Relaxed structures: Fm-3m Cu(100) on I4/mmm Ba2ZnN2(001)

5 cells of Cu(100) on 2 of Ba2ZnN2(001), with [031] along [1-10]; the film is strained by +3.9% and +3.9% in the plane and −5.9% along its normal. The learned potential PET-MAD placed the film on the substrate, for up to three pairs of terminations. DFT then relaxed up to 6 Å on each side of the interface, with the rest of the substrate held and the rest of the film rigid, and the same atoms of each slab alone.

The interface (Ba16Cu35N16Zn8), relaxed in r2SCAN+rVV10:
75
Lattice="4.1458 4.1458 0 -4.1458 4.1458 0 0 0 50.4" pbc="T T F"
Ba -4.135 4.144 7.197
Ba 0.011 4.144 7.197
N -2.063 2.071 7.584
N -2.063 6.216 7.584
Zn -2.07 2.073 9.39
Zn -2.07 6.219 9.39
N -2.077 2.079 11.207
N 2.069 2.079 11.207
Ba -0.003 4.145 11.348
Ba 4.143 4.145 11.348
Ba -2.073 2.073 13.782
Ba 2.073 2.073 13.782
N 0 0 13.963
N 0 4.146 13.963
Zn 0 0 15.788
Zn 0 4.146 15.788
N 0 0 17.612
N 0 4.146 17.612
Ba -2.073 2.073 17.794
Ba 2.073 2.073 17.794
Ba 0 0 20.239
Ba 0 4.146 20.239
N -2.073 2.073 20.421
N 2.073 2.073 20.421
Zn -2.073 2.073 22.245
Zn 2.073 2.073 22.245
N -2.073 2.073 24.069
N 2.073 2.073 24.069
Ba 0 0 24.251
Ba 0 4.146 24.251
Ba -2.058 2.087 26.72
Ba 2.081 2.089 26.709
N -0.01 3.969 26.709
N 0.017 0.019 27.124
Zn 0.03 4.241 28.495
Zn 0.067 0.152 28.93
N 0.115 4.747 30.19
Ba -2.031 2.28 30.694
Ba 2.2 2.291 30.684
N 0.114 0.272 30.785
Cu 0.134 0.254 32.719
Cu -1.405 3.512 33.438
Cu -0.609 5.944 33.431
Cu 1.024 2.715 33.455
Cu 1.822 5.142 33.451
Cu -2.348 5.135 34.947
Cu 1.012 6.89 34.945
Cu -0.602 1.775 34.955
Cu 2.769 3.52 34.951
Cu 0.202 4.336 35.061
Cu 1.05 2.667 36.644
Cu -1.46 3.488 36.647
Cu 1.871 5.173 36.646
Cu -0.635 5.998 36.649
Cu -3.938 4.331 36.674
Cu -0.622 1.844 38.325
Cu 2.694 3.502 38.325
Cu 0.207 4.332 38.325
Cu -2.281 5.161 38.325
Cu 1.036 6.819 38.325
Cu 1.035 2.673 39.973
Cu -1.452 3.502 39.973
Cu -3.939 4.332 39.973
Cu 1.865 5.161 39.973
Cu -0.623 5.99 39.973
Cu -0.624 1.843 41.657
Cu 2.693 3.501 41.657
Cu 0.205 4.33 41.657
Cu -2.282 5.16 41.657
Cu 1.034 6.818 41.657
Cu 1.035 2.671 43.274
Cu -1.453 3.501 43.274
Cu -3.94 4.33 43.274
Cu 1.864 5.159 43.274
Cu -0.623 5.988 43.274

The strained slab of Fm-3m Cu(100) alone (Cu35), relaxed in r2SCAN+rVV10:
35
Lattice="4.1458 4.1458 0 -4.1458 4.1458 0 0 0 23.04" pbc="T T F"
Cu 1.042 2.673 6.548
Cu -1.445 3.502 6.548
Cu -3.932 4.331 6.548
Cu 1.872 5.16 6.548
Cu -0.616 5.989 6.548
Cu -0.616 1.843 8.168
Cu 2.701 3.502 8.168
Cu 0.213 4.331 8.168
Cu -2.274 5.16 8.168
Cu 1.042 6.819 8.168
Cu 1.043 2.673 9.846
Cu -1.445 3.502 9.846
Cu -3.932 4.331 9.846
Cu 1.872 5.16 9.846
Cu -0.616 5.989 9.846
Cu -0.615 1.844 11.518
Cu 2.701 3.502 11.518
Cu 0.214 4.331 11.518
Cu -2.274 5.16 11.518
Cu 1.043 6.819 11.518
Cu 1.042 2.673 13.165
Cu -1.445 3.502 13.165
Cu -3.933 4.331 13.165
Cu 1.872 5.161 13.165
Cu -0.616 5.99 13.165
Cu -0.617 1.843 14.849
Cu 2.7 3.501 14.849
Cu 0.212 4.33 14.849
Cu -2.275 5.159 14.849
Cu 1.041 6.818 14.849
Cu 1.042 2.671 16.466
Cu -1.446 3.5 16.466
Cu -3.933 4.33 16.466
Cu 1.871 5.159 16.466
Cu -0.617 5.988 16.466
